Relaxed structures from a DFT study of As on Ga's site at the Ga core of the Frank partial of vacancy type in GaAs (F-43m)

They can include metastable forms and reference structures, such as a clean host or a free molecule. Learned potentials proposed many of the starting structures, and made any amorphous part.

The defect in the dipole's cell (As309Ga307, charge +2), relaxed in r2SCAN:
616
Lattice="21.3215 -21.2769 -1.8854 20.0624 21.2769 1.9412 0 0 16.0337" pbc="T T T"
As 23.975 -11.869 0.048
Ga 26.296 -11.045 0.027
As 26.304 -8.569 0.031
Ga 28.583 -7.676 0.005
As 33.082 -7.476 0.03
Ga 7.866 -6.64 0.042
As 28.488 -5.211 0.021
Ga 23.983 -4.547 0.04
As 7.916 -4.171 0.031
As 30.522 -3.835 0.031
As 35.298 -3.73 0.049
Ga 10.28 -3.618 -0.033
Ga 3.357 -2.957 0.03
As 24.03 -2.117 0.037
Ga 29.368 -1.62 0.042
Ga 26.256 -1.222 0.018
As 3.499 -0.473 0.042
As 37.724 -0.345 0.048
As 19.113 -18.335 0.091
Ga 21.502 -17.575 0.093
As 21.587 -15.112 0.071
Ga 23.945 -14.337 0.059
Ga 16.947 -14.1 0.076
As 16.999 -11.636 0.069
Ga 19.345 -10.951 0.064
Ga 12.43 -10.401 0.076
As 19.374 -8.502 0.061
As 12.446 -7.947 0.088
Ga 21.693 -7.761 0.051
Ga 14.814 -7.389 0.058
Ga 35.286 -6.266 0.05
As 21.694 -5.316 0.052
As 14.848 -4.957 0.059
Ga 17.191 -4.325 0.065
Ga 37.666 -2.837 0.055
As 17.245 -1.907 0.087
Ga 19.555 -1.166 0.067
Ga 12.703 -0.595 0.093
Ga 14.957 2.12 0.215
As 12.603 1.738 0.869
Ga 9.471 7.547 1.785
As 7.358 6.174 1.937
As 14.09 7.656 1.923
As 9.533 10.011 1.875
As 16.308 11.027 1.949
Ga 11.687 11.3 1.911
Ga 27.457 -14.307 2.034
As 27.467 -11.801 2.041
Ga 29.683 -10.669 2.018
As 22.842 -8.587 2.05
As 29.752 -8.195 2.048
Ga 25.15 -7.777 2.041
Ga 31.873 -6.867 2.026
As 25.151 -5.322 2.025
As 31.898 -4.309 2.025
As 4.505 -3.836 2.032
Ga 6.896 -3.169 2.033
Ga 34.112 -2.851 2.022
As 27.718 -1.945 1.971
As 7.174 -0.655 2.022
As 34.09 -0.269 2.041
Ga 4.816 0.313 2.02
Ga 31.884 0.989 2.045
As 22.983 1.187 2.044
Ga 25.284 1.964 2.024
As 4.97 2.815 2.009
As 32.156 3.47 2.018
Ga 7.377 3.595 2.017
Ga 34.544 4.036 2.024
As 25.3 4.366 2.022
As 18.536 4.528 2.043
Ga 27.646 4.926 2.019
Ga 20.822 5.309 2.025
As 34.651 6.519 2.013
As 27.726 7.357 2.002
As 20.844 7.746 1.992
Ga 30.103 7.867 2.006
Ga 23.158 8.484 1.996
Ga 16.336 8.583 1.962
As 30.125 10.322 1.998
As 23.187 10.926 1.981
Ga 25.528 11.606 1.988
Ga 18.615 11.866 1.964
As 25.563 14.052 1.977
As 18.639 14.323 1.954
Ga 20.981 15.105 1.965
As 21.045 17.565 1.958
As 22.683 -18.407 2.102
Ga 17.947 -17.482 2.094
As 25.117 -15.152 2.066
As 18.066 -15.006 2.08
Ga 20.428 -14.275 2.077
As 20.481 -11.812 2.066
As 13.548 -11.332 2.07
Ga 22.816 -11.048 2.055
Ga 15.9 -10.713 2.073
As 15.922 -8.264 2.073
As 8.96 -7.566 2.053
Ga 18.268 -7.621 2.066
Ga 11.309 -6.962 2.062
As 18.292 -5.185 2.071
As 11.325 -4.479 2.068
Ga 20.602 -4.452 2.061
Ga 27.391 -4.368 2.056
Ga 13.733 -4.113 2.065
As 20.675 -2.016 2.068
As 13.708 -1.718 2.074
Ga 22.968 -1.234 2.055
Ga 16.084 -1.072 2.08
Ga 38.964 0.465 2.052
As 16.257 1.319 2.092
Ga 18.521 2.099 2.062
Ga 13.994 5.261 2.125
As 11.571 4.739 2.535
As 12.747 1.498 3.384
As 10.849 6.875 3.663
Ga 12.896 8.271 3.908
As 12.893 10.707 3.926
As 15.151 14.251 3.943
As 17.506 17.601 3.949
As 19.974 20.879 3.948
Ga 26.271 -11.054 4.047
As 26.274 -8.59 4.048
As 12.449 -7.934 4.044
Ga 28.499 -7.6 4.039
As 33.072 -7.456 4.041
As 28.487 -5.197 4.039
Ga 24.019 -4.547 4.047
Ga 30.511 -3.866 4.035
As 35.257 -3.73 4.041
Ga 3.357 -2.96 4.029
As 24.119 -2.112 4.037
As 3.504 -0.477 4
Ga 1.168 0.398 3.996
As 30.536 0.506 4.048
As 26.412 1.179 4.037
Ga 15.041 2.115 4.027
As 8.555 2.608 4.045
As 35.624 3.059 4.033
Ga 3.752 3.646 3.995
As 28.74 4.132 4.046
As 21.913 4.459 4.037
Ga 31.127 4.488 4.035
Ga 24.218 5.2 4.042
Ga 17.43 5.35 4.046
As 31.215 6.942 4.015
Ga 33.578 7.488 4.019
As 24.271 7.626 4
As 17.437 7.783 3.987
Ga 26.612 8.277 3.986
Ga 19.734 8.588 3.998
As 26.643 10.71 3.985
As 19.748 11.037 3.975
Ga 29.016 11.252 3.999
Ga 15.133 11.768 3.951
Ga 22.076 11.798 3.983
As 22.12 14.254 3.973
Ga 24.475 14.968 3.983
Ga 17.473 15.131 3.955
Ga 19.88 18.403 3.958
As 19.111 -18.34 4.101
Ga 21.499 -17.582 4.106
As 21.582 -15.119 4.084
Ga 23.937 -14.347 4.074
Ga 16.949 -14.1 4.082
As 23.958 -11.881 4.063
As 17.004 -11.636 4.074
Ga 19.349 -10.948 4.071
Ga 12.438 -10.387 4.059
As 19.383 -8.497 4.067
Ga 21.704 -7.755 4.058
Ga 14.813 -7.367 4.083
Ga 7.859 -6.637 4.058
Ga 35.277 -6.26 4.051
As 21.719 -5.308 4.055
As 14.839 -4.93 4.093
Ga 17.187 -4.321 4.076
As 7.901 -4.164 4.063
Ga 37.638 -2.84 4.055
As 17.243 -1.903 4.069
Ga 29.528 -1.673 4.064
Ga 19.551 -1.159 4.061
Ga 26.36 -1.186 4.115
Ga 12.71 -0.787 4.134
As 37.718 -0.347 4.053
Ga 8.248 0.106 4.147
Ga 35.383 0.536 4.051
As 19.56 1.269 4.093
Ga 21.855 2.028 4.051
As 15.169 4.508 4.087
Ga 10.269 -3.642 4.175
Ga 11.027 3.087 4.25
As 10.354 -1.224 4.814
Ga 28.623 1.85 4.807
Ga 9.56 7.306 5.788
As 9.601 9.863 5.837
As 7.347 6.139 5.901
As 13.993 7.526 5.941
Ga 11.68 11.305 5.921
Ga 27.492 -14.322 6.047
As 27.487 -11.811 6.036
Ga 29.712 -10.682 5.957
As 29.773 -8.194 6.005
Ga 31.879 -6.782 6.038
As 31.887 -4.261 6.025
As 4.468 -3.852 6.042
As 27.76 -1.959 6.049
As 34.132 -0.321 6.049
Ga 4.668 0.335 6.03
Ga 31.948 0.894 6.043
As 22.949 1.172 6.048
Ga 25.222 1.927 6.039
As 4.953 2.818 5.999
As 32.159 3.425 6.029
Ga 7.377 3.59 6.018
Ga 34.533 4.034 6.035
As 25.346 4.352 6.028
Ga 27.673 5.074 6.029
Ga 20.806 5.298 6.043
As 34.653 6.518 6.026
As 27.712 7.467 6.013
As 20.856 7.738 5.999
Ga 30.108 7.89 6.014
Ga 16.248 8.518 5.981
Ga 23.168 8.485 6.003
As 30.134 10.34 6.006
As 23.188 10.925 5.99
As 16.281 10.983 5.963
Ga 25.533 11.585 5.996
Ga 18.592 11.845 5.975
As 25.562 14.038 5.99
As 18.626 14.309 5.964
Ga 20.971 15.097 5.972
As 21.043 17.559 5.963
As 22.694 -18.406 6.114
Ga 17.943 -17.483 6.101
As 25.136 -15.152 6.074
As 18.062 -15.005 6.089
Ga 20.422 -14.275 6.085
As 20.477 -11.812 6.076
As 13.539 -11.309 6.076
Ga 22.809 -11.046 6.067
Ga 15.9 -10.724 6.078
As 22.837 -8.587 6.064
As 15.927 -8.28 6.075
Ga 25.141 -7.771 6.055
As 8.974 -7.573 6.06
Ga 18.269 -7.624 6.073
Ga 11.359 -7.09 6.076
As 25.148 -5.317 6.054
As 18.296 -5.189 6.073
As 11.413 -4.663 6.083
Ga 20.607 -4.457 6.062
Ga 27.398 -4.387 6.052
Ga 13.747 -4.008 6.1
Ga 6.836 -3.17 6.064
Ga 34.069 -2.925 6.054
As 20.672 -2.023 6.063
As 13.857 -1.564 6.144
Ga 22.982 -1.252 6.052
Ga 16.205 -1.028 6.09
As 6.925 -0.64 6.083
Ga 38.97 0.458 6.061
As 16.056 1.374 6.134
Ga 18.386 2.115 6.081
As 18.506 4.54 6.071
Ga 13.895 5.076 6.073
As 12.108 3.432 6.382
As 10.383 -1.188 7.341
Ga 28.62 1.846 7.277
As 10.707 6.856 7.845
Ga 12.824 8.203 7.935
As 12.869 10.672 7.934
As 15.135 14.252 7.95
Ga 26.285 -11.05 8.044
As 26.29 -8.589 8.048
Ga 28.533 -7.625 8.023
As 33.063 -7.446 8.047
As 28.514 -5.212 8.038
As 7.916 -4.172 8.048
Ga 30.55 -3.882 8.05
Ga 10.28 -3.618 7.984
Ga 3.351 -2.957 8.046
Ga 26.361 -1.2 8.038
Ga 8.334 0.201 7.963
Ga 1.166 0.398 8.034
As 30.542 0.516 8.037
As 26.407 1.172 8.034
As 8.587 2.816 8.045
As 35.622 3.054 8.038
Ga 3.772 3.648 8.004
As 28.74 4.135 8.016
As 21.923 4.453 8.04
Ga 31.128 4.494 8.018
Ga 24.224 5.198 8.015
As 31.215 6.948 8.017
Ga 33.575 7.505 8.023
As 24.271 7.625 8.013
As 17.445 7.785 7.982
Ga 26.61 8.278 8.035
Ga 19.739 8.587 7.992
As 26.64 10.709 8.013
As 19.747 11.035 7.981
Ga 29.012 11.25 8.009
Ga 15.107 11.762 7.955
Ga 22.073 11.794 7.99
As 22.109 14.248 7.981
Ga 24.461 14.956 7.987
Ga 17.461 15.132 7.962
As 17.493 17.603 7.952
Ga 19.876 18.405 7.962
As 19.998 20.881 7.956
As 19.11 -18.339 8.106
Ga 21.498 -17.578 8.109
As 21.584 -15.116 8.088
Ga 23.94 -14.342 8.075
Ga 16.95 -14.095 8.092
As 23.968 -11.877 8.065
As 17.002 -11.632 8.086
Ga 19.347 -10.947 8.08
Ga 12.432 -10.398 8.093
As 19.379 -8.497 8.078
As 12.449 -7.945 8.105
Ga 21.698 -7.755 8.068
Ga 14.817 -7.386 8.075
Ga 7.866 -6.641 8.059
Ga 35.269 -6.254 8.067
As 21.708 -5.308 8.068
As 14.853 -4.955 8.076
Ga 24.003 -4.545 8.057
Ga 17.198 -4.324 8.082
As 35.27 -3.727 8.065
Ga 37.637 -2.843 8.071
As 24.113 -2.11 8.054
As 17.256 -1.906 8.104
Ga 29.573 -1.682 8.054
Ga 19.57 -1.168 8.084
Ga 12.701 -0.593 8.111
As 3.498 -0.473 8.058
As 37.715 -0.349 8.064
Ga 35.374 0.529 8.059
As 19.571 1.262 8.052
Ga 21.865 2.021 8.054
As 15.109 4.526 8.117
Ga 17.384 5.354 8.079
Ga 14.954 2.122 8.233
Ga 10.731 4.342 8.164
As 12.6 1.738 8.887
Ga 9.469 7.56 9.801
As 14.087 7.663 9.94
As 9.532 10.024 9.892
Ga 11.678 11.334 9.928
Ga 27.458 -14.301 10.05
Ga 29.682 -10.637 10.031
As 29.76 -8.165 10.046
Ga 27.398 -4.397 10.034
As 4.504 -3.836 10.047
Ga 6.895 -3.169 10.049
As 27.74 -1.966 10.041
As 7.173 -0.655 10.039
Ga 4.816 0.314 10.037
Ga 31.894 1.013 10.036
Ga 25.292 1.966 10.047
As 4.97 2.816 10.026
As 32.163 3.489 10.037
Ga 7.377 3.598 10.034
Ga 34.549 4.044 10.037
As 25.303 4.369 10.04
Ga 27.647 4.934 10.04
Ga 20.823 5.309 10.041
As 7.359 6.178 9.954
As 34.655 6.527 10.028
As 27.728 7.364 10.024
As 20.844 7.746 10.008
Ga 30.105 7.87 10.024
Ga 23.158 8.484 10.013
Ga 16.333 8.589 9.979
As 30.127 10.324 10.015
As 23.187 10.925 9.999
As 16.302 11.033 9.966
Ga 25.528 11.604 10.007
Ga 18.61 11.87 9.98
As 25.563 14.051 9.995
As 18.632 14.326 9.971
Ga 20.975 15.106 9.982
As 21.037 17.565 9.975
As 22.683 -18.406 10.118
Ga 17.947 -17.482 10.109
As 25.118 -15.15 10.082
As 18.065 -15.006 10.096
Ga 20.427 -14.276 10.093
As 20.479 -11.813 10.083
As 27.472 -11.795 10.055
As 13.549 -11.332 10.087
Ga 22.813 -11.049 10.071
Ga 15.901 -10.712 10.09
As 22.838 -8.589 10.068
As 15.925 -8.263 10.09
Ga 25.143 -7.776 10.051
As 8.96 -7.566 10.071
Ga 18.27 -7.62 10.084
Ga 11.309 -6.962 10.079
Ga 31.881 -6.784 10.054
As 25.148 -5.323 10.056
As 18.3 -5.183 10.088
As 11.326 -4.479 10.085
Ga 20.612 -4.451 10.078
As 31.888 -4.266 10.074
Ga 13.734 -4.112 10.081
Ga 34.054 -2.909 10.061
As 20.7 -2.016 10.081
As 13.708 -1.717 10.089
Ga 23.004 -1.242 10.065
Ga 16.084 -1.072 10.092
As 34.075 -0.292 10.054
Ga 38.961 0.46 10.064
As 22.992 1.182 10.062
As 16.257 1.319 10.106
Ga 18.521 2.099 10.076
As 18.536 4.528 10.059
Ga 13.991 5.267 10.142
As 11.57 4.742 10.555
As 12.745 1.499 11.401
As 10.848 6.881 11.678
Ga 12.892 8.281 11.924
As 12.886 10.72 11.939
Ga 28.5 -7.601 12.032
Ga 3.356 -2.96 12.044
Ga 29.529 -1.675 11.986
Ga 26.362 -1.193 11.999
As 3.504 -0.476 12.016
Ga 1.168 0.398 12.011
As 30.54 0.504 12.037
Ga 35.384 0.536 12.036
Ga 15.04 2.115 12.041
As 35.624 3.06 12.045
Ga 3.752 3.648 12.012
As 31.215 6.941 12.035
Ga 33.578 7.488 12.035
As 24.272 7.626 12.018
As 17.436 7.784 12.002
Ga 26.613 8.274 12.009
Ga 19.733 8.589 12.013
As 26.643 10.708 12.005
As 19.746 11.038 11.99
Ga 29.017 11.252 12.016
Ga 15.128 11.776 11.969
Ga 22.074 11.799 11.999
As 15.142 14.257 11.959
As 22.118 14.255 11.988
Ga 24.474 14.968 11.999
Ga 17.465 15.133 11.973
As 17.491 17.602 11.966
Ga 19.869 18.402 11.976
As 19.973 20.878 11.965
As 19.113 -18.337 12.117
Ga 21.501 -17.581 12.122
As 21.582 -15.118 12.1
Ga 23.937 -14.347 12.09
Ga 16.947 -14.104 12.098
As 23.958 -11.881 12.078
As 17.001 -11.64 12.091
Ga 26.271 -11.054 12.058
Ga 19.348 -10.95 12.088
Ga 12.437 -10.39 12.076
As 26.274 -8.59 12.06
As 19.382 -8.499 12.086
As 12.449 -7.936 12.061
Ga 21.703 -7.757 12.076
As 33.074 -7.456 12.056
Ga 14.812 -7.369 12.1
Ga 7.859 -6.636 12.075
Ga 35.278 -6.26 12.078
As 21.719 -5.31 12.081
As 28.487 -5.197 12.051
As 14.838 -4.932 12.108
Ga 24.019 -4.548 12.065
Ga 17.187 -4.322 12.091
As 7.901 -4.164 12.078
Ga 30.511 -3.866 12.059
As 35.257 -3.731 12.071
Ga 37.639 -2.84 12.086
As 24.118 -2.113 12.082
As 17.242 -1.904 12.078
Ga 19.55 -1.16 12.065
Ga 12.71 -0.787 12.15
As 37.719 -0.347 12.069
As 26.409 1.174 12.066
As 19.56 1.269 12.106
Ga 21.855 2.028 12.064
As 8.555 2.609 12.062
As 28.741 4.123 12.064
As 15.168 4.508 12.102
As 21.913 4.458 12.053
Ga 31.127 4.487 12.055
Ga 24.217 5.199 12.06
Ga 17.429 5.351 12.061
Ga 10.269 -3.643 12.191
Ga 8.248 0.107 12.163
Ga 11.027 3.087 12.269
As 10.354 -1.224 12.83
Ga 28.628 1.835 12.816
Ga 9.56 7.307 13.801
As 9.601 9.864 13.844
As 7.347 6.139 13.916
Ga 11.68 11.304 13.944
As 27.482 -11.817 14.05
Ga 29.713 -10.714 13.969
As 29.766 -8.225 14.001
Ga 27.39 -4.359 14.031
Ga 4.668 0.335 14.046
Ga 31.949 0.873 14.029
As 4.953 2.818 14.016
As 32.154 3.409 14.048
Ga 7.377 3.59 14.034
Ga 34.531 4.027 14.049
As 25.342 4.348 14.046
As 34.649 6.512 14.041
As 13.992 7.524 13.953
As 27.713 7.451 14.034
As 20.856 7.739 14.014
Ga 30.107 7.886 14.032
Ga 16.247 8.517 13.996
Ga 23.167 8.485 14.02
As 30.133 10.337 14.024
As 23.188 10.925 14.005
As 16.281 10.982 13.976
Ga 25.533 11.586 14.013
Ga 18.592 11.845 13.991
As 25.562 14.038 14.006
As 18.626 14.308 13.978
Ga 20.971 15.097 13.988
As 21.042 17.559 13.977
As 22.694 -18.405 14.131
Ga 17.949 -17.479 14.118
As 25.135 -15.153 14.091
As 18.063 -15.003 14.106
Ga 20.424 -14.274 14.102
Ga 27.491 -14.328 14.063
As 20.478 -11.811 14.094
As 13.536 -11.316 14.093
Ga 22.812 -11.046 14.083
Ga 15.896 -10.729 14.095
As 22.84 -8.585 14.082
As 15.923 -8.285 14.092
Ga 25.147 -7.773 14.065
As 8.973 -7.573 14.077
Ga 18.265 -7.628 14.09
Ga 11.358 -7.091 14.092
Ga 31.873 -6.865 14.065
As 25.151 -5.318 14.085
As 18.288 -5.193 14.091
As 11.411 -4.664 14.099
Ga 20.597 -4.459 14.079
As 31.899 -4.304 14.071
Ga 13.745 -4.01 14.116
As 4.469 -3.851 14.057
Ga 6.837 -3.169 14.08
Ga 34.129 -2.868 14.094
As 20.646 -2.025 14.076
As 27.735 -1.939 14.118
Ga 22.944 -1.246 14.06
Ga 16.205 -1.029 14.102
As 6.925 -0.64 14.099
As 34.152 -0.299 14.062
Ga 38.973 0.462 14.073
As 22.94 1.176 14.065
As 16.055 1.373 14.148
Ga 25.215 1.925 14.059
Ga 18.385 2.115 14.094
As 18.506 4.54 14.085
Ga 13.895 5.073 14.088
Ga 27.675 5.054 14.051
Ga 20.805 5.298 14.058
As 13.857 -1.566 14.158
As 12.11 3.426 14.401
Ga 28.623 1.798 15.289
As 10.384 -1.189 15.357
As 10.707 6.853 15.858
As 12.877 10.659 15.948
Ga 8.334 0.201 15.979
As 30.575 0.451 16.048
As 26.393 1.151 16.05
Ga 3.772 3.647 16.021
As 28.739 4.094 16.036
Ga 31.122 4.482 16.035
Ga 24.222 5.198 16.032
As 31.21 6.936 16.034
Ga 33.571 7.496 16.04
As 24.269 7.625 16.029
As 17.445 7.783 15.997
Ga 12.828 8.192 15.95
Ga 19.739 8.586 16.008
As 26.639 10.706 16.028
As 19.748 11.033 15.996
Ga 29.011 11.249 16.026
Ga 15.113 11.754 15.973
Ga 22.074 11.794 16.006
As 15.145 14.245 15.967
As 22.111 14.248 15.996
Ga 24.462 14.958 16.003
Ga 17.47 15.13 15.98
As 17.508 17.602 15.97
Ga 19.887 18.406 15.98
As 20 20.882 15.972
Ga 1.167 0.4 16.052
Ga 35.389 0.545 16.077
As 19.565 1.263 16.069
Ga 21.856 2.025 16.071
As 8.586 2.815 16.061
As 35.627 3.062 16.055
As 15.11 4.524 16.132
As 21.92 4.456 16.056
Ga 17.385 5.353 16.095
Ga 26.609 8.275 16.05
Ga 10.73 4.341 16.178
